Relaxed surfaces of BaFe2S4 (I422)

Miller indices refer to the conventional cell with roughly a = 7.9 Å, c = 5.6 Å. A slab's termination, or an adsorbate's site, needn't be the most stable one. Unless it was free, the lattice is the bulk crystal's, which may come from another functional.

A (100) slab (3 Ba, 6 Fe and 12 S atoms), relaxed in r2SCAN:
21
Lattice="5.5934 0 0 0 7.8811 0 0 0 26.1528" pbc="T T F"
S 1.426 1.307 7.91
S 4.167 6.574 7.91
Fe 0 0 9.05
Fe 2.797 0 9.097
Ba 2.797 3.941 9.256
S 4.212 1.238 10.337
S 1.381 6.643 10.337
S 1.399 2.7 11.848
S 4.194 5.181 11.848
Ba 0 0 13.076
Fe 0 3.941 13.076
Fe 2.797 3.941 13.076
S 4.194 2.7 14.304
S 1.399 5.181 14.304
S 1.381 1.238 15.816
S 4.212 6.643 15.816
Ba 2.797 3.941 16.896
Fe 0 0 17.103
Fe 2.797 0 17.056
S 4.167 1.307 18.242
S 1.426 6.574 18.242

A (310) slab (5 Ba, 10 Fe and 20 S atoms, net moment 1.3 μB), relaxed in r2SCAN with the first 12 atoms held:
35
Lattice="5.5934 0 0 2.7967 12.461 0 0 0 28.8954" pbc="T T F"
S 6.992 7.159 12.737
S 1.398 2.957 12.884
Ba 0 0 13.202
S 4.195 9.504 13.519
S 4.195 5.302 13.666
Fe 2.797 3.738 14.448
Fe 5.593 3.738 14.448
S 4.195 2.175 15.229
S 6.992 10.433 15.377
Ba 5.593 7.477 15.694
S 1.398 4.52 16.011
S 1.398 0.317 16.158
S 3.915 1.227 7.377
Ba 6.561 10.887 8.605
S 1.136 3.37 8.761
Fe 2.517 1.642 9.087
Fe 5.336 1.664 9.056
S 3.885 12.314 9.423
S 4.155 8.042 10.266
S 3.95 1.918 10.806
Ba 2.894 4.978 10.907
S 6.928 10.385 11.436
Fe 5.539 8.687 11.949
Fe 2.801 8.741 11.967
Fe 2.795 11.197 16.988
Fe 5.595 11.204 16.962
S 4.212 9.639 17.686
S 4.186 5.315 17.754
Ba 2.818 2.425 18.084
S 6.975 12.031 18.508
S 6.998 7.488 18.635
Fe 5.616 5.917 19.393
Fe 2.821 6.014 19.411
S 1.486 4.392 20.145
S 4.206 6.549 20.957

A (310) slab (5 Ba, 10 Fe and 20 S atoms, net moment 0.4 μB), relaxed in r2SCAN with the first 12 atoms held:
35
Lattice="5.5934 0 0 2.7967 12.461 0 0 0 28.8954" pbc="T T F"
S 6.992 7.159 12.737
S 1.398 2.957 12.884
Ba 0 0 13.202
S 4.195 9.504 13.519
S 4.195 5.302 13.666
Fe 2.797 3.738 14.448
Fe 5.593 3.738 14.448
S 4.195 2.175 15.229
S 6.992 10.433 15.377
Ba 5.593 7.477 15.694
S 1.398 4.52 16.011
S 1.398 0.317 16.158
S 3.954 1.305 7.331
Ba 6.652 10.974 8.562
S 1.159 3.411 8.763
Fe 2.55 1.672 9.048
Fe 5.368 1.697 9.026
S 3.919 12.327 9.339
S 4.137 8.01 10.292
S 3.975 1.885 10.785
Ba 2.924 4.946 10.903
S 6.941 10.373 11.409
Fe 5.538 8.688 11.943
Fe 2.796 8.732 11.974
Fe 2.793 11.201 16.989
Fe 5.592 11.202 16.963
S 4.195 5.3 17.741
S 4.204 9.641 17.685
Ba 2.824 2.431 18.091
S 6.971 12.028 18.508
S 6.975 7.526 18.624
Fe 2.809 6.025 19.372
Fe 5.608 5.954 19.379
S 1.453 4.405 20.103
S 4.21 6.643 20.898
